Relaxed structures from a DFT study of the I2 stacking fault on (0001) in a random wurtzite Al0.833B0.167N alloy

They can include metastable forms and reference structures, such as a clean host or a free molecule. Learned potentials proposed many of the starting structures, and made any amorphous part.

The alloy (Al60B12N72), relaxed in r2SCAN:
144
Lattice="9.0592 -5.2303 0 0 10.4606 0 1.5099 -0.8717 14.6209" pbc="T T T"
Al 6.149 -1.723 0.138
B 0.025 3.531 0.249
Al 7.554 -4.322 0.263
Al 4.614 0.843 0.278
Al 1.511 0.886 0.315
B 7.6 0.892 0.261
Al 2.989 3.46 0.287
Al 6.123 3.461 0.314
Al 9.024 3.519 0.347
Al 1.399 6.045 0.271
Al 4.541 6.1 0.252
Al 2.961 8.721 0.32
N 9.071 -1.761 1.903
N 7.558 0.892 1.904
N 6.044 -1.809 2.04
N 4.584 0.867 2.135
N 3.043 3.449 2.14
N 1.456 6.114 2.121
N 4.518 6.093 2.131
N 1.559 0.691 2.216
N 6.251 3.597 2.207
N 7.563 5.927 2.158
N 2.807 8.78 2.217
N 9.062 3.695 2.251
Al 9.081 -3.531 2.63
Al 7.556 -0.859 2.569
Al 4.499 -0.913 2.687
Al 6.081 1.791 2.709
Al 9.02 1.838 2.666
Al 1.518 4.361 2.687
B 7.607 4.409 2.747
Al 2.973 6.947 2.744
Al 6.067 6.909 2.724
B 1.497 -0.835 2.767
Al 3.072 1.703 2.778
Al 4.559 4.333 2.793
N 1.563 -0.856 4.409
N 7.545 4.399 4.378
N 9.125 -3.399 4.497
N 7.53 -0.806 4.481
N 8.979 1.792 4.548
N 4.529 -0.939 4.569
N 5.858 1.879 4.623
N 1.652 4.463 4.594
N 3.019 6.729 4.639
N 6.051 6.913 4.598
N 3.216 1.838 4.676
N 4.377 4.238 4.714
Al 9.087 -5.197 5.043
Al 7.562 -2.579 5.129
Al 9.076 0.034 5.124
Al 1.515 7.82 5.121
Al 3.078 0.039 5.192
Al 5.976 0.066 5.181
B 4.516 2.616 5.208
Al 1.604 2.687 5.156
Al 7.46 2.69 5.167
Al 5.988 5.129 5.171
B 2.99 5.158 5.184
Al 4.512 7.753 5.185
N 2.985 5.182 6.838
N 9.105 -5.199 6.941
N 7.539 -2.592 7.004
N 8.99 0.027 6.974
N 4.662 2.531 6.999
N 1.505 2.652 6.988
N 1.494 7.875 7.01
N 3.178 0.127 7.102
N 5.882 0.092 7.089
N 7.389 2.71 7.084
N 6.037 4.985 7.062
N 4.53 7.789 7.051
Al 3.043 -1.701 7.623
Al 6.016 -1.727 7.635
B 4.588 0.905 7.598
Al 7.499 0.898 7.649
Al 1.54 0.954 7.643
Al 3.059 3.434 7.574
B 6.037 3.42 7.592
Al 9.014 3.534 7.606
Al 4.507 5.99 7.575
Al 1.474 6.071 7.594
Al 7.533 6.072 7.574
Al 9.074 -1.708 7.651
N 4.568 0.873 9.239
N 6.025 3.442 9.247
N 7.542 -4.31 9.419
N 6.081 -1.786 9.495
N 9.207 -1.654 9.546
N 7.745 0.719 9.526
N 1.455 1.136 9.539
N 2.833 3.392 9.498
N 9.055 3.561 9.471
N 1.332 5.981 9.513
N 4.452 6.023 9.451
N 2.979 8.734 9.478
Al 4.489 2.604 9.942
Al 6.075 -0.017 10.006
Al 2.994 0.095 9.985
Al 7.564 2.563 9.988
Al 6.063 5.214 10.002
Al 1.455 7.799 10.039
Al 4.518 7.816 10.028
Al 9.033 -5.131 10.092
Al 7.652 -2.594 10.13
B 9.111 -0.123 10.083
B 1.446 2.721 10.073
Al 2.915 5.161 10.083
N 9.063 -0.241 11.747
N 1.352 2.739 11.741
N 4.527 2.648 11.835
N 4.54 -2.611 11.883
N 6.034 -0.023 11.875
N 2.956 0.069 11.866
N 7.547 2.564 11.856
N 3.024 5.233 11.939
N 6.23 5.34 11.922
N 1.463 7.816 11.89
N 8.903 -5.112 11.972
N 7.739 -2.682 12.035
B 9.135 -1.761 12.398
Al 2.992 -1.728 12.438
Al 7.615 0.775 12.431
B 7.624 -4.342 12.527
Al 6.097 -1.791 12.477
Al 4.529 0.879 12.468
Al 1.423 1.004 12.473
Al 2.941 3.465 12.451
Al 6.079 3.511 12.468
Al 9.019 3.525 12.455
Al 1.433 6.034 12.485
Al 4.576 6.107 12.483
N 7.558 -4.36 14.124
N 9.251 -1.662 14.21
N 6.04 -1.781 14.337
N 7.762 0.748 14.339
N 4.572 0.842 14.324
N 2.866 3.37 14.344
N 6.055 3.437 14.331
N 9.073 3.527 14.291
N 4.472 6.069 14.345
N 2.974 8.733 14.294
N 10.386 0.817 14.381
N 1.508 1.1 14.381

The alloy (Al60B12N72), relaxed in r2SCAN:
144
Lattice="9.0592 -5.2303 0 0 10.4606 0 -1.5099 -0.8717 14.6165" pbc="T T T"
Al 6.154 -1.7 0.152
B 0.028 3.512 0.249
Al 4.547 6.119 0.228
Al 7.567 -4.318 0.281
Al 2.954 -1.731 0.311
Al 1.49 0.882 0.311
Al 4.599 0.859 0.287
B 7.612 0.873 0.254
Al 2.978 3.47 0.305
Al 6.138 3.46 0.303
Al 1.405 6.028 0.289
Al -0.035 8.727 0.358
N 7.574 0.873 1.886
N 0.005 3.438 1.898
N 6.055 -1.747 2.062
N 1.486 6.066 2.147
N 4.544 6.144 2.094
N 7.59 -4.53 2.194
N 2.798 -1.662 2.196
N 1.517 0.667 2.198
N 4.544 0.92 2.15
N 3.032 3.482 2.165
N 6.287 3.597 2.19
N 0.006 8.869 2.274
Al 7.6 -0.85 2.597
Al 6.087 -3.501 2.699
Al 4.476 -0.867 2.68
Al 0.044 1.697 2.702
Al 6.104 1.784 2.669
Al 4.607 4.377 2.702
Al -0.017 6.981 2.701
Al 2.986 6.981 2.713
B 1.461 -0.865 2.763
Al 2.98 1.722 2.766
Al 1.459 4.31 2.755
B 7.645 4.392 2.758
N 1.501 -0.908 4.394
N 7.62 4.378 4.406
N 7.713 -0.755 4.528
N 6.109 -3.431 4.553
N 4.502 -0.839 4.561
N 6.003 1.777 4.555
N 0.192 1.869 4.618
N 4.539 4.375 4.571
N -0.01 6.737 4.598
N 3.026 6.901 4.592
N 2.824 1.875 4.654
N 1.343 4.236 4.687
Al 7.648 -2.53 5.137
Al 6.069 0.016 5.123
Al 0.074 0.059 5.126
Al 7.572 2.595 5.127
Al 6.095 5.248 5.117
Al 1.487 7.784 5.116
Al 4.538 -2.614 5.164
Al 2.939 0.047 5.167
B 1.49 2.621 5.194
Al 4.451 2.644 5.214
Al 2.95 5.122 5.199
B -0.028 5.165 5.154
N -0.036 5.193 6.815
N 4.519 -2.613 7.031
N 7.555 -2.568 6.973
N 5.978 0.017 6.975
N 1.636 2.532 7.002
N 7.536 2.647 7.013
N 6.105 5.257 6.996
N 1.504 7.812 6.998
N 0.172 0.137 7.055
N 2.851 0.081 7.073
N 4.37 2.688 7.12
N 3 4.984 7.087
Al 7.599 -4.266 7.641
Al 2.992 -1.733 7.629
Al 7.514 0.842 7.59
B 1.564 0.906 7.581
Al 0.043 3.448 7.566
B 3.009 3.416 7.607
Al 5.996 3.524 7.627
Al 1.478 6.012 7.56
Al 4.513 6.055 7.595
Al 0.024 8.775 7.604
Al 6.057 -1.718 7.653
Al 4.476 0.876 7.653
N 1.542 0.871 9.231
N 2.998 3.441 9.257
N 1.423 6.038 9.44
N 4.516 6.145 9.435
N 7.5 -4.09 9.538
N 3.053 -1.787 9.491
N 6.185 -1.657 9.547
N 4.72 0.708 9.53
N 7.368 0.751 9.51
N -0.189 3.397 9.492
N 6.032 3.555 9.487
N -0.043 8.741 9.463
Al 1.462 2.602 9.94
Al 3.046 -0.02 10.007
Al -0.025 0.096 9.987
Al 4.54 2.557 9.99
Al 7.495 2.568 10.036
Al 3.031 5.216 10.005
Al 1.491 7.823 10.03
Al 4.627 -2.596 10.129
B 7.485 -2.507 10.072
B 6.087 -0.126 10.083
Al -0.108 5.164 10.076
Al 6.014 5.33 10.09
N 7.39 -2.489 11.738
N 6.042 -0.241 11.746
N 1.504 2.647 11.834
N 3.009 -0.022 11.878
N -0.065 0.067 11.866
N 4.526 2.564 11.862
N 7.503 2.583 11.887
N 0.004 5.232 11.93
N 3.203 5.341 11.931
N 1.517 7.853 11.884
N 4.716 -2.682 12.035
N 5.882 5.352 11.97
B 6.117 -1.756 12.401
Al 4.593 0.773 12.431
Al -0.081 3.465 12.449
Al -0.033 8.732 12.438
Al 7.46 -4.224 12.465
Al 3.076 -1.789 12.481
Al 7.475 0.801 12.482
Al 1.504 0.882 12.473
Al 3.055 3.51 12.47
Al 6.002 3.529 12.453
Al 1.548 6.108 12.48
B 4.613 6.133 12.528
N 4.553 6.117 14.131
N 6.23 -1.656 14.198
N 3.018 -1.77 14.343
N 4.741 0.745 14.339
N 1.536 0.851 14.331
N -0.159 3.363 14.339
N 3.036 3.438 14.341
N 6.066 3.533 14.292
N 1.443 6.073 14.342
N -0.057 8.729 14.289
N 7.544 -4.13 14.364
N 7.376 0.804 14.379

The alloy (Al60B12N72), relaxed in r2SCAN:
144
Lattice="9.0592 -5.2303 0 0 10.4606 0 0 1.7434 14.6198" pbc="T T T"
Al 6.152 -1.714 0.13
Al 4.528 6.123 0.25
Al 7.55 -4.319 0.269
Al 4.61 0.836 0.276
Al 1.493 0.866 0.326
B 7.621 0.885 0.258
B 0.043 3.513 0.257
Al 2.987 3.454 0.295
Al 6.117 3.467 0.308
Al 9.016 3.507 0.344
Al 1.405 6.035 0.274
Al 2.953 8.714 0.319
N 7.595 0.895 1.899
N 0.04 3.443 1.916
N 6.063 -1.78 2.027
N 4.581 0.86 2.131
N 1.475 6.087 2.124
N 4.495 6.157 2.13
N 1.52 0.637 2.229
N 3.056 3.434 2.152
N 6.235 3.613 2.202
N 9.045 3.674 2.247
N 7.548 5.935 2.168
N 2.793 8.774 2.213
Al 7.595 -0.859 2.551
Al 4.502 -0.921 2.681
Al 0.022 1.676 2.671
Al 3.028 1.657 2.743
Al 6.106 1.779 2.658
Al 1.539 4.343 2.718
Al 4.554 4.399 2.745
B 7.573 4.422 2.748
Al 6.061 6.952 2.716
Al 0.012 7.063 2.685
Al 2.934 6.977 2.798
B 1.456 9.538 2.776
N 7.511 4.42 4.386
N 7.633 -0.804 4.451
N 6.04 1.792 4.541
N 1.51 9.375 4.457
N 4.543 -0.959 4.568
N 3.033 1.689 4.606
N 0.078 1.792 4.555
N 1.7 4.458 4.647
N 4.347 4.501 4.643
N 6.049 7.006 4.579
N 0.145 7.087 4.583
N 2.856 6.855 4.712
Al 7.595 -2.561 5.132
Al 2.994 -0.105 5.131
Al 6.058 0.007 5.118
Al 7.582 2.678 5.097
Al 0.094 5.307 5.132
B 1.48 7.77 5.131
Al 0.03 10.426 5.069
Al 1.598 2.68 5.232
Al 4.482 2.68 5.207
B 3.004 5.234 5.2
Al 5.981 5.267 5.186
Al 4.461 7.737 5.215
N 1.474 7.826 6.797
N 7.604 -2.564 7.008
N 3.008 -0.062 7.013
N 6.027 0.009 6.997
N 9.055 0.048 6.97
N 7.482 2.662 6.953
N 3.151 5.152 7.007
N 9.04 5.248 6.976
N 4.375 2.708 7.107
N 1.682 2.762 7.129
N 5.892 5.307 7.101
N 4.513 7.602 7.096
Al 6.017 -1.775 7.599
Al 1.527 0.915 7.603
Al 4.497 0.88 7.62
Al 7.559 0.915 7.632
B 3.077 3.52 7.618
Al 9.024 3.463 7.582
B 4.523 6.033 7.601
Al 1.55 6.069 7.553
Al 7.512 6.148 7.611
Al 2.987 8.615 7.573
Al 5.992 3.507 7.664
Al 0.041 3.59 7.664
N 3.061 3.491 9.254
N 4.516 6.054 9.254
N 6.026 -1.692 9.437
N 2.933 8.643 9.448
N 4.564 0.827 9.484
N 1.464 0.888 9.462
N 7.693 0.964 9.536
N 6.238 3.328 9.536
N 8.88 3.368 9.504
N 1.322 6.013 9.484
N 7.547 6.174 9.476
N 9.007 -1.468 9.551
Al 2.975 5.222 9.943
Al 3.002 -0.027 10.023
Al 4.563 2.595 10.009
Al 1.485 2.709 9.985
Al 6.055 5.176 9.992
Al 9.004 5.183 10.038
Al 4.545 7.83 10.003
Al 7.522 -2.514 10.092
Al 6.139 0.025 10.129
B 8.994 0.108 10.069
B 7.597 2.493 10.078
Al 1.399 7.777 10.077
N 8.899 0.127 11.739
N 7.552 2.374 11.745
N 3.013 5.261 11.839
N 3.026 0.005 11.876
N 4.522 2.59 11.88
N 1.443 2.68 11.866
N 6.033 5.179 11.863
N 9.01 5.198 11.888
N 1.511 7.844 11.931
N 4.715 7.955 11.923
N 7.391 -2.496 11.972
N 6.228 -0.063 12.035
Al 1.478 0.884 12.438
B 7.627 0.859 12.395
Al 6.105 3.388 12.434
B 6.112 -1.726 12.526
Al 8.97 -1.611 12.471
Al 4.582 0.821 12.477
Al 8.984 3.416 12.48
Al 3.013 3.491 12.473
Al 1.429 6.079 12.452
Al 4.564 6.129 12.472
Al 7.508 6.141 12.454
Al 3.06 8.722 12.474
N 6.047 -1.741 14.124
N 7.745 0.959 14.213
N 4.523 0.828 14.335
N 1.456 0.877 14.29
N 3.049 3.448 14.335
N 6.253 3.363 14.345
N 1.359 5.976 14.344
N 4.537 6.062 14.341
N 7.561 6.144 14.291
N 2.95 8.686 14.331
N 9.055 -1.52 14.379
N 8.885 3.426 14.373

The alloy (Al60B12N72), relaxed in r2SCAN:
144
Lattice="9.0592 -5.2303 0 0 10.4606 0 -1.5099 0.8717 14.6182" pbc="T T T"
Al 6.148 -1.714 0.152
Al 7.543 -4.324 0.279
Al 1.492 0.889 0.317
Al 4.602 0.856 0.29
B 7.626 0.858 0.256
B 0.033 3.519 0.256
Al 2.976 3.466 0.273
Al 6.118 3.457 0.318
Al 1.402 6.029 0.255
Al 4.527 6.111 0.254
Al 2.95 8.727 0.33
Al 9.016 3.492 0.372
N 7.604 0.855 1.905
N 0.029 3.444 1.912
N 6.042 -1.79 2.059
N 3.029 3.469 2.112
N 1.481 6.076 2.091
N 4.482 6.116 2.134
N 1.527 0.698 2.211
N 4.563 0.914 2.154
N 6.24 3.587 2.213
N 7.531 5.92 2.182
N 2.793 8.807 2.227
N -0.012 8.881 2.295
Al 7.591 -0.894 2.596
Al 4.49 -0.872 2.672
Al -0.007 1.68 2.663
Al 6.143 1.754 2.665
Al 4.54 4.342 2.748
Al 1.526 4.352 2.733
Al 6.024 6.922 2.728
Al 0.029 6.99 2.718
Al 2.926 6.979 2.742
B 1.466 -0.802 2.786
Al 3.02 1.752 2.772
B 7.588 4.39 2.765
N 1.508 -0.781 4.397
N 7.543 4.361 4.376
N 4.511 -0.853 4.533
N 7.621 -0.907 4.502
N 6.144 1.714 4.532
N -0.009 1.796 4.522
N 4.355 4.243 4.643
N 0.219 6.828 4.625
N 2.831 6.876 4.626
N 5.933 6.93 4.591
N 3.023 2.001 4.658
N 1.682 4.443 4.665
Al 0.032 8.699 5.034
Al 6.044 -1.739 5.121
Al 4.55 0.933 5.135
Al 1.527 0.98 5.144
Al 6.026 3.481 5.094
Al 7.53 6.108 5.101
Al 2.963 8.715 5.075
Al 7.656 0.828 5.157
Al 0.115 3.512 5.19
B 3.001 3.561 5.213
B 1.602 6.031 5.185
Al 4.382 6.022 5.194
N 2.974 -1.698 6.947
N 1.654 5.984 6.895
N -0.004 8.74 6.948
N 7.509 -4.328 6.992
N 6.043 -1.739 6.996
N 7.628 0.834 7.013
N 4.562 0.892 7.002
N 1.531 1.089 7.044
N 6.039 3.504 6.972
N 2.906 3.579 6.954
N 0.179 3.383 7.076
N 4.316 5.989 7.064
B 2.963 5.191 7.503
Al 1.51 7.78 7.526
Al 7.579 -2.568 7.641
Al 0.009 0.062 7.577
Al 3.022 0.051 7.598
Al 7.528 2.599 7.617
B 1.522 2.657 7.563
Al 4.496 2.65 7.587
Al 0.083 5.167 7.625
Al 5.97 5.251 7.597
Al 4.474 7.834 7.568
Al 6.08 0.018 7.654
N 1.559 2.605 9.225
N 2.984 5.192 9.215
N 4.517 -2.563 9.419
N 1.442 7.778 9.423
N -0.04 10.475 9.449
N 7.506 -2.362 9.544
N 3.063 -0.042 9.471
N 6.187 0.084 9.549
N 4.713 2.478 9.501
N 7.369 2.503 9.533
N -0.175 5.129 9.532
N 6.026 5.299 9.47
Al 3.064 1.724 10.006
Al -0.017 1.83 10
Al 1.48 4.333 9.958
Al 4.53 4.308 9.99
Al 3.038 6.958 10.004
Al 1.501 9.566 10.026
Al 6.009 -3.389 10.092
Al 4.629 -0.849 10.134
B 7.488 -0.77 10.079
B 6.092 1.626 10.074
Al 7.49 4.322 10.051
Al -0.097 6.913 10.078
N 7.383 -0.751 11.742
N 6.037 1.503 11.745
N 1.513 4.385 11.844
N 1.518 -0.861 11.883
N 3.016 1.718 11.877
N -0.065 1.808 11.877
N 4.524 4.308 11.862
N 7.502 4.335 11.898
N 0.009 6.979 11.934
N 3.206 7.085 11.925
N 5.876 -3.37 11.977
N 4.713 -0.938 12.041
B 6.11 -0.015 12.395
Al 4.595 2.517 12.44
Al -0.083 5.206 12.435
B 4.601 -2.595 12.531
Al 7.456 -2.484 12.475
Al 3.075 -0.045 12.489
Al 7.473 2.546 12.475
Al 1.51 2.618 12.473
Al 3.059 5.258 12.473
Al 5.997 5.269 12.466
Al 1.555 7.856 12.481
Al -0.032 10.474 12.454
N 4.533 -2.61 14.134
N 6.227 0.089 14.218
N 1.54 2.584 14.325
N -0.163 5.103 14.321
N 3.033 5.186 14.335
N 6.054 5.266 14.307
N 1.445 7.823 14.339
N -0.062 10.472 14.31
N 7.533 -2.391 14.38
N 3.014 -0.03 14.353
N 4.742 2.485 14.353
N 7.37 2.549 14.37

The alloy (Al60B12N72), relaxed in r2SCAN:
144
Lattice="9.0592 -5.2303 0 0 10.4606 0 0 -1.7434 14.6227" pbc="T T T"
Al 6.144 -1.71 0.143
Al 7.547 -4.324 0.277
Al 2.954 -1.732 0.328
Al 1.493 0.888 0.315
Al 4.603 0.854 0.278
B 7.622 0.861 0.252
B 0.038 3.516 0.257
Al 2.976 3.465 0.274
Al 6.119 3.454 0.31
Al 1.404 6.03 0.262
Al 4.525 6.116 0.255
Al 9.015 3.493 0.37
N 7.598 0.859 1.896
N 0.037 3.44 1.919
N 6.039 -1.781 2.046
N 4.566 0.908 2.137
N 3.035 3.467 2.112
N 1.488 6.078 2.101
N 4.482 6.126 2.14
N 7.54 -4.544 2.181
N 2.802 -1.648 2.221
N 1.534 0.691 2.207
N 6.242 3.581 2.205
N 9.044 3.648 2.289
Al 7.591 -0.889 2.577
Al 6.038 -3.527 2.706
Al 4.495 -0.864 2.687
Al 0.008 1.672 2.674
Al 6.131 1.748 2.672
Al 4.55 4.346 2.733
Al 0.021 6.991 2.702
B 1.478 -0.814 2.778
Al 3.03 1.742 2.759
Al 1.54 4.353 2.751
B 7.576 4.379 2.762
Al 2.924 6.996 2.76
N 1.515 -0.807 4.378
N 7.519 4.343 4.385
N 7.618 -0.894 4.472
N 6.107 1.702 4.545
N 0.029 1.774 4.546
N 5.975 -3.509 4.556
N 4.522 -0.834 4.56
N 3.034 1.98 4.638
N 4.37 4.262 4.622
N 0.191 6.839 4.596
N 1.698 4.443 4.689
N 2.832 6.918 4.659
Al 0.022 8.702 5.015
Al 7.546 -4.365 5.089
Al 2.981 -1.7 5.133
Al 6.063 -1.733 5.119
Al 1.565 0.911 5.146
Al 5.987 3.455 5.121
Al 4.428 6.069 5.149
Al 7.633 0.834 5.15
Al 4.523 0.94 5.221
Al 0.105 3.524 5.152
B 3.088 3.499 5.195
B 1.558 6.084 5.189
N 1.51 6.106 6.835
N 3.168 3.382 6.914
N 9.014 3.528 6.928
N 7.545 -4.378 6.971
N 6.07 -1.727 6.997
N 3.032 -1.51 7.038
N 7.543 0.866 7.011
N 5.848 3.37 7.027
N 0.071 3.452 7.008
N 4.492 6.136 7
N 1.688 0.762 7.052
N 4.415 0.952 7.135
Al 3.007 5.171 7.522
Al 1.508 7.895 7.521
Al 4.524 -2.562 7.599
Al 7.589 -2.613 7.639
Al 0.029 0.04 7.619
B 3.027 0.042 7.61
Al 9.054 -0.022 7.612
Al 1.588 2.551 7.61
B 4.476 2.586 7.555
Al 7.492 2.633 7.579
Al 5.988 5.205 7.578
Al 6.025 0.008 7.652
N 4.494 2.609 9.237
N 3.044 -0.014 9.255
N 2.932 5.175 9.418
N 6.025 5.285 9.426
N 1.454 7.85 9.406
N 9.009 -4.98 9.529
N 4.565 -2.648 9.474
N 7.694 -2.535 9.542
N 6.227 -0.144 9.538
N 8.883 -0.113 9.53
N 1.331 2.512 9.522
N 7.535 2.688 9.457
Al 4.562 -0.889 10.021
Al 1.475 -0.796 9.995
Al 2.983 1.724 9.965
Al 6.04 1.704 9.996
Al 8.995 1.704 10.043
Al 4.536 4.366 10.014
Al 2.997 6.959 10.016
Al 6.134 -3.46 10.132
B 8.996 -3.388 10.07
B 7.6 -0.992 10.08
Al 1.408 4.294 10.079
Al 7.516 4.458 10.091
N 8.893 -3.37 11.739
N 7.551 -1.117 11.747
N 3.02 1.773 11.849
N 4.522 -0.895 11.885
N 1.437 -0.814 11.872
N 6.031 1.698 11.865
N 9.009 1.72 11.892
N 1.518 4.362 11.934
N 4.71 4.478 11.931
N 3.019 6.988 11.874
N 6.221 -3.552 12.04
N 7.384 4.476 11.976
B 7.621 -2.632 12.395
Al 6.106 -0.097 12.435
Al 1.424 2.591 12.441
Al 8.962 -5.1 12.476
Al 4.58 -2.662 12.484
Al 8.983 -0.069 12.478
Al 3.012 0.002 12.472
Al 4.566 2.648 12.478
Al 7.507 2.655 12.467
Al 3.058 5.245 12.484
B 6.108 5.253 12.532
Al 1.473 7.857 12.458
N 6.044 5.235 14.138
N 7.738 -2.527 14.219
N 4.521 -2.646 14.343
N 6.253 -0.13 14.345
N 3.047 -0.03 14.324
N 1.347 2.489 14.328
N 4.542 2.575 14.341
N 7.564 2.651 14.307
N 2.953 5.21 14.341
N 1.448 7.855 14.311
N 9.045 -5.005 14.381
N 8.883 -0.066 14.373

The alloy (Al60B12N72), relaxed in r2SCAN:
144
Lattice="9.0592 -5.2303 0 0 10.4606 0 1.5099 0.8717 14.6189" pbc="T T T"
Al 6.146 -1.71 0.15
Al 4.528 6.111 0.248
Al 1.49 0.89 0.321
Al 4.607 0.857 0.289
B 7.625 0.859 0.255
B 0.033 3.519 0.259
Al 2.977 3.468 0.276
Al 6.122 3.455 0.306
Al 1.407 6.028 0.264
Al 7.546 6.135 0.277
Al 2.955 8.726 0.329
Al 9.017 3.493 0.373
N 9.092 -1.789 1.925
N 7.601 0.864 1.898
N 6.032 -1.781 2.055
N 3.04 3.47 2.114
N 1.496 6.072 2.101
N 4.491 6.115 2.129
N 1.524 0.694 2.218
N 4.573 0.917 2.153
N 6.248 3.586 2.196
N 7.531 5.915 2.176
N 2.801 8.802 2.228
N 9.049 3.646 2.292
Al 7.585 -0.884 2.576
Al 9.042 -3.557 2.677
Al 4.486 -0.86 2.69
Al 6.146 1.767 2.679
Al 9.091 1.756 2.702
Al 4.56 4.341 2.742
Al 6.031 6.93 2.712
Al 3.024 1.746 2.755
Al 1.54 4.347 2.752
B 7.574 4.381 2.761
Al 2.943 6.974 2.761
B 1.472 9.64 2.783
N 7.526 4.346 4.38
N 1.514 9.648 4.385
N 9.018 -3.452 4.549
N 7.594 -0.878 4.467
N 4.495 -0.815 4.567
N 9.274 1.598 4.592
N 6.139 1.746 4.556
N 3.015 1.981 4.631
N 4.386 4.242 4.632
N 5.951 6.956 4.564
N 1.693 4.425 4.69
N 2.874 6.863 4.66
Al 9.085 3.459 5.009
Al 6.035 -1.719 5.104
Al 9.131 -1.698 5.149
Al 1.51 0.936 5.109
Al 7.489 6.072 5.122
Al 2.971 8.706 5.113
Al 7.651 0.845 5.153
Al 4.545 0.985 5.163
B 3.093 3.497 5.201
Al 6.018 3.495 5.184
Al 4.466 6.022 5.216
B 1.592 6.05 5.185
N 1.566 6.062 6.813
N 3.186 3.399 6.896
N 9.03 3.497 6.912
N 9.053 -1.753 7.006
N 6.008 -1.708 6.976
N 1.473 0.893 6.992
N 7.584 0.874 7.014
N 7.338 5.969 7.03
N 3.007 8.732 7.008
N 4.565 1.108 7.055
N 5.923 3.564 7.12
N 4.666 5.979 7.111
Al 7.501 -2.648 7.575
Al 6.043 0.047 7.611
Al 9.116 0.01 7.613
Al 3.035 0.071 7.59
Al 7.536 2.627 7.622
Al 1.559 2.665 7.592
B 4.544 2.671 7.555
Al 3.043 5.147 7.571
B 5.982 5.192 7.622
Al 8.991 5.235 7.576
Al 1.464 7.803 7.557
Al 4.535 7.802 7.607
N 4.531 2.626 9.22
N 6.034 5.206 9.276
N 7.538 -2.566 9.424
N 2.981 0.024 9.459
N 6.076 -0.029 9.481
N 9.212 0.086 9.518
N 7.738 2.473 9.515
N 1.47 2.872 9.511
N 2.816 5.131 9.484
N 9.051 5.289 9.453
N 1.321 7.719 9.488
N 4.468 7.8 9.482
Al 4.484 4.354 9.946
Al 6.063 1.741 10
Al 2.986 1.837 10.005
Al 7.565 4.307 10.007
Al 6.066 6.973 10.039
Al 1.456 9.541 10.032
Al 9.038 -3.392 10.077
Al 4.518 -0.875 10.052
Al 7.651 -0.842 10.121
B 9.109 1.623 10.06
B 1.446 4.459 10.054
Al 2.915 6.913 10.064
N 9.059 1.499 11.735
N 1.342 4.477 11.728
N 4.522 4.394 11.835
N 4.536 -0.851 11.901
N 6.028 1.729 11.871
N 2.946 1.811 11.88
N 7.548 4.308 11.871
N 3.022 6.976 11.923
N 6.23 7.092 11.944
N 1.464 9.557 11.884
N 8.899 -3.371 11.966
N 7.737 -0.929 12.032
B 9.127 -0.018 12.374
Al 7.616 2.514 12.434
Al 2.928 5.208 12.439
B 7.62 -2.598 12.531
Al 2.982 0.016 12.458
Al 6.096 -0.036 12.487
Al 4.522 2.625 12.473
Al 1.411 2.75 12.477
Al 6.076 5.257 12.472
Al 9.024 5.268 12.461
Al 1.432 7.772 12.477
Al 4.568 7.858 12.48
N 7.558 -2.608 14.133
N 9.25 0.089 14.227
N 2.958 0.012 14.314
N 6.035 -0.026 14.348
N 7.764 2.482 14.343
N 4.559 2.585 14.328
N 2.857 5.103 14.325
N 6.053 5.185 14.332
N 9.079 5.267 14.3
N 4.464 7.822 14.337
N 10.395 2.548 14.372
N 1.493 2.843 14.381
